Relaxed structures from a DFT study of interstitial W in SiC (P63mc)

They can include metastable forms and reference structures, such as a clean host or a free molecule. Learned potentials proposed many of the starting structures, and made any amorphous part.

A periodic cell (C200Si200W), relaxed in r2SCAN:
401
Lattice="15.3893 0 0 -7.6947 13.3275 0 0 0 20.1545" pbc="T T T"
Si 9.234 0.001 0
Si 12.311 0.001 0
Si -1.54 2.666 0
Si 7.695 2.666 0
Si 10.772 2.667 0.002
Si -0.001 5.331 0
Si 3.078 5.332 -0.001
Si 6.156 5.331 0
Si 9.234 5.331 0.002
Si 12.31 5.331 0.002
Si -4.617 7.996 0
Si -1.539 7.996 0
Si 1.539 7.997 0
Si 4.617 7.997 0
Si 7.694 7.996 0
Si 0 10.662 -0.001
Si 3.078 10.662 0
Si 6.155 10.662 -0.001
C 3.078 0 1.881
C 9.234 0 1.891
C 12.31 0 1.89
C -1.539 2.666 1.892
C 1.541 2.668 1.88
C 4.614 2.668 1.88
C 7.694 2.666 1.892
C 10.772 2.668 1.895
C -0.001 5.332 1.89
C 3.078 5.332 1.889
C 6.156 5.332 1.891
C 9.235 5.33 1.895
C 12.31 5.33 1.895
C -4.617 7.997 1.892
C -1.539 7.996 1.891
C 1.539 7.997 1.891
C 4.617 7.997 1.891
C 7.694 7.996 1.891
C -3.075 10.664 1.88
C 0 10.662 1.889
C 3.078 10.662 1.891
C 6.155 10.662 1.889
C 9.23 10.664 1.88
C -1.539 13.325 1.88
C 7.694 13.325 1.88
Si 0.008 1.772 2.502
Si 3.078 1.777 2.51
Si 6.147 1.772 2.502
Si 9.235 1.776 2.522
Si 12.309 1.776 2.522
Si -1.539 4.445 2.522
Si 1.539 4.443 2.517
Si 4.616 4.443 2.517
Si 7.694 4.445 2.522
Si 10.772 4.443 2.531
Si -3.076 7.107 2.522
Si 0 7.109 2.522
Si 3.078 7.108 2.521
Si 6.155 7.109 2.522
Si 9.231 7.107 2.522
Si -4.617 9.783 2.502
Si -1.539 9.774 2.517
Si 1.539 9.774 2.521
Si 4.616 9.774 2.521
Si 7.694 9.774 2.517
Si -6.156 12.44 2.51
Si -3.079 12.439 2.51
Si -0.001 12.439 2.517
Si 3.078 12.439 2.522
Si 6.156 12.439 2.517
C 0.019 1.766 4.388
C 3.078 1.775 4.404
C 6.136 1.766 4.388
C 9.233 1.777 4.422
C 12.311 1.777 4.422
C -1.539 4.443 4.422
C 1.539 4.441 4.414
C 4.616 4.441 4.414
C 7.694 4.443 4.422
C 10.772 4.443 4.437
C -3.078 7.108 4.422
C 0 7.108 4.419
C 3.078 7.108 4.417
C 6.156 7.108 4.419
C 9.233 7.108 4.422
C -4.617 9.796 4.388
C -1.54 9.775 4.414
C 1.538 9.774 4.417
C 4.617 9.774 4.417
C 7.695 9.775 4.414
C -6.154 12.44 4.404
C -3.08 12.44 4.404
C -0.002 12.439 4.414
C 3.078 12.439 4.419
C 6.157 12.439 4.414
Si 3.078 0 5.03
Si -1.511 2.649 4.99
Si 7.666 2.649 4.99
Si 1.546 2.663 5.029
Si 4.61 2.663 5.029
Si 0.004 5.332 5.043
Si 3.078 5.331 5.039
Si 6.152 5.332 5.043
Si -4.617 8.03 4.99
Si -1.537 8 5.043
Si 1.539 7.997 5.041
Si 4.616 7.997 5.041
Si 7.692 8 5.043
Si -6.157 10.67 5.029
Si -3.077 10.67 5.029
Si -0.001 10.662 5.039
Si 3.078 10.662 5.041
Si 6.156 10.662 5.039
Si -7.689 13.323 5.029
Si -1.545 13.323 5.029
Si 1.537 13.324 5.043
Si 4.618 13.324 5.043
Si 10.772 2.669 5.062
Si 9.236 5.33 5.062
Si 12.308 5.33 5.062
C 3.078 0 6.92
C -1.421 2.597 6.858
C 7.576 2.597 6.858
C 1.559 2.659 6.918
C 4.596 2.659 6.918
C 0.011 5.331 6.933
C 3.078 5.33 6.928
C 6.144 5.331 6.933
C -1.534 8.007 6.933
C 1.54 7.998 6.93
C 4.615 7.998 6.93
C 7.689 8.007 6.933
C -4.617 8.133 6.858
C -6.16 10.683 6.918
C -3.074 10.683 6.918
C -0.001 10.663 6.928
C 3.078 10.66 6.93
C 6.156 10.663 6.928
C -7.679 13.314 6.918
C -1.555 13.314 6.918
C 1.533 13.318 6.933
C 4.623 13.318 6.933
C 10.772 2.637 6.97
C -3.054 5.345 6.97
C 9.209 5.345 6.97
Si 9.002 3.42 7.529
Si 12.543 3.421 7.529
Si 10.772 6.487 7.529
Si 7.667 0.846 7.561
Si 13.878 0.846 7.561
Si 1.546 0.885 7.558
Si 4.61 0.885 7.558
Si 10.772 0.866 7.583
Si 0.05 3.552 7.561
Si 3.078 3.553 7.558
Si 6.105 3.552 7.561
Si -1.52 6.231 7.583
Si 1.545 6.222 7.562
Si 4.61 6.222 7.562
Si 7.675 6.231 7.583
Si -3.055 8.93 7.561
Si 0.005 8.89 7.562
Si 3.078 8.885 7.562
Si 6.15 8.89 7.562
Si 9.21 8.93 7.561
Si 1.537 11.544 7.562
Si 4.618 11.544 7.562
Si -4.617 11.559 7.558
Si -1.541 11.552 7.558
Si 7.696 11.552 7.558
W 10.772 4.443 8.44
C 1.544 0.886 9.454
C 4.611 0.886 9.454
C 7.671 0.866 9.454
C 10.772 0.867 9.464
C 13.874 0.866 9.454
C 0.031 3.545 9.454
C 6.124 3.545 9.454
C 9.084 3.468 9.466
C 12.46 3.468 9.466
C 3.078 3.554 9.454
C -1.521 6.231 9.464
C 1.543 6.221 9.456
C 4.612 6.221 9.456
C 7.676 6.231 9.464
C 10.772 6.392 9.466
C -3.07 8.917 9.454
C 0.003 8.888 9.456
C 3.078 8.885 9.456
C 6.152 8.888 9.456
C 9.225 8.917 9.454
C 1.538 11.546 9.456
C 4.618 11.546 9.456
C -4.617 11.557 9.454
C -1.54 11.551 9.454
C 7.695 11.551 9.454
Si 3.078 0 10.081
Si -1.486 2.635 10.098
Si 7.641 2.635 10.098
Si 10.772 2.635 10.099
Si 1.554 2.661 10.082
Si 4.601 2.661 10.082
Si -3.051 5.347 10.099
Si 0.009 5.326 10.08
Si 3.078 5.331 10.079
Si 6.146 5.326 10.08
Si 9.207 5.347 10.099
Si -1.539 8.008 10.08
Si 1.539 7.997 10.079
Si 4.616 7.997 10.079
Si 7.694 8.008 10.08
Si -4.617 8.058 10.098
Si -6.16 10.677 10.082
Si -3.074 10.677 10.082
Si -0.001 10.663 10.079
Si 3.078 10.662 10.079
Si 6.156 10.663 10.079
Si -7.684 13.317 10.082
Si -1.55 13.317 10.082
Si 1.529 13.322 10.08
Si 4.626 13.322 10.08
C 3.078 0 11.971
C 9.229 -0.001 11.968
C 12.315 -0.001 11.968
C -1.518 2.653 11.982
C 1.544 2.662 11.972
C 4.611 2.662 11.972
C 7.673 2.653 11.982
C 10.772 2.667 11.969
C 0.003 5.328 11.968
C 3.078 5.33 11.969
C 6.152 5.328 11.968
C 9.234 5.331 11.969
C 12.31 5.331 11.969
C -4.617 8.022 11.982
C -1.54 8.001 11.968
C 1.538 7.997 11.968
C 4.617 7.997 11.968
C 7.695 8.001 11.968
C -6.155 10.669 11.972
C -3.079 10.669 11.972
C -0.002 10.663 11.969
C 3.078 10.662 11.968
C 6.157 10.663 11.969
C -7.689 13.325 11.972
C -1.545 13.325 11.972
Si 0.011 1.77 12.611
Si 3.078 1.775 12.604
Si 6.144 1.77 12.611
Si 9.224 1.776 12.595
Si 12.32 1.776 12.595
Si -1.533 4.436 12.595
Si 1.54 4.44 12.599
Si 4.615 4.44 12.599
Si 7.688 4.436 12.595
Si 10.772 4.443 12.583
Si -3.081 7.117 12.595
Si -0.001 7.108 12.596
Si 3.078 7.107 12.598
Si 6.157 7.108 12.596
Si 9.236 7.117 12.595
Si -4.617 9.787 12.611
Si -1.541 9.777 12.599
Si 1.538 9.774 12.598
Si 4.617 9.774 12.598
Si 7.696 9.777 12.599
Si -6.154 12.44 12.604
Si -3.08 12.44 12.604
Si -0.004 12.439 12.599
Si 3.078 12.441 12.596
Si 6.159 12.439 12.599
C 0.004 1.775 14.503
C 3.078 1.777 14.499
C 6.151 1.775 14.503
C 9.233 1.777 14.492
C 12.312 1.777 14.492
C -1.539 4.442 14.492
C 1.539 4.442 14.495
C 4.616 4.442 14.495
C 7.694 4.442 14.492
C 10.772 4.443 14.486
C -3.078 7.108 14.492
C -0.001 7.108 14.492
C 3.078 7.108 14.493
C 6.156 7.108 14.492
C 9.234 7.108 14.492
C -4.617 9.779 14.503
C -1.54 9.774 14.495
C 1.539 9.774 14.493
C 4.617 9.774 14.493
C 7.695 9.774 14.495
C -6.155 12.44 14.499
C -3.079 12.44 14.499
C -0.001 12.439 14.495
C 3.078 12.44 14.492
C 6.156 12.439 14.495
Si 0.001 -0.001 15.121
Si 3.078 0 15.12
Si 6.155 -0.001 15.121
Si 9.233 0.001 15.115
Si 12.311 0.001 15.115
Si -1.538 2.665 15.116
Si 1.54 2.665 15.121
Si 4.615 2.665 15.121
Si 7.694 2.665 15.116
Si 10.772 2.667 15.113
Si -0.001 5.331 15.115
Si 3.078 5.331 15.116
Si 6.156 5.331 15.115
Si 9.235 5.33 15.113
Si 12.31 5.33 15.113
Si -4.617 7.998 15.116
Si -1.54 7.996 15.115
Si 1.538 7.997 15.115
Si 4.617 7.997 15.115
Si 7.695 7.996 15.115
Si -6.156 10.664 15.121
Si -3.078 10.664 15.121
Si 0 10.662 15.116
Si 3.078 10.663 15.115
Si 6.155 10.662 15.116
C -0.001 -0.001 17.008
C 3.078 0 17.007
C 6.156 -0.001 17.008
C 9.234 0.001 17.006
C 12.311 0.001 17.006
C -1.54 2.666 17.006
C 1.539 2.667 17.008
C 4.616 2.667 17.008
C 7.695 2.666 17.006
C 10.772 2.666 17.004
C -3.079 5.331 17.004
C -0.001 5.331 17.006
C 3.078 5.332 17.006
C 6.156 5.331 17.006
C 9.234 5.331 17.004
C -4.617 7.996 17.006
C -1.539 7.996 17.006
C 1.539 7.997 17.005
C 4.617 7.997 17.005
C 7.694 7.996 17.006
C -6.157 10.662 17.008
C -3.077 10.662 17.008
C 0.001 10.662 17.006
C 3.078 10.662 17.005
C 6.155 10.662 17.006
Si 1.538 0.889 17.635
Si 4.617 0.889 17.635
Si 7.695 0.889 17.635
Si 10.772 0.89 17.635
Si 13.849 0.889 17.635
Si -0.001 3.555 17.635
Si 3.078 3.556 17.635
Si 6.156 3.555 17.635
Si 9.234 3.555 17.635
Si 12.311 3.555 17.635
Si -1.54 6.219 17.635
Si 1.538 6.22 17.635
Si 4.617 6.22 17.635
Si 7.695 6.219 17.635
Si 10.772 6.219 17.635
Si -3.078 8.884 17.635
Si 0 8.885 17.635
Si 3.078 8.885 17.635
Si 6.155 8.885 17.635
Si 9.233 8.884 17.635
Si -1.538 11.55 17.635
Si 7.693 11.55 17.635
Si -4.617 11.55 17.635
Si 1.539 11.551 17.635
Si 4.616 11.551 17.635
C 1.538 0.889 19.529
C 4.617 0.889 19.529
C 7.696 0.889 19.531
C 10.772 0.89 19.533
C 13.849 0.889 19.531
C -0.001 3.555 19.531
C 3.078 3.556 19.528
C 6.157 3.555 19.531
C 9.234 3.555 19.533
C 12.311 3.555 19.533
C -1.54 6.219 19.533
C 1.538 6.22 19.532
C 4.617 6.22 19.532
C 7.695 6.219 19.533
C 10.772 6.219 19.533
C -3.078 8.884 19.531
C 0 8.885 19.532
C 3.078 8.885 19.532
C 6.155 8.885 19.532
C 9.233 8.884 19.531
C -1.537 11.55 19.528
C 7.692 11.55 19.528
C -4.617 11.55 19.529
C 1.539 11.551 19.532
C 4.616 11.551 19.532
Si 3.078 0 20.149
Si 1.54 2.667 20.148
Si 4.615 2.667 20.148
Si -3.076 10.662 20.148
Si 9.231 10.662 20.148
Si -1.538 13.326 20.148
Si 7.694 13.326 20.148
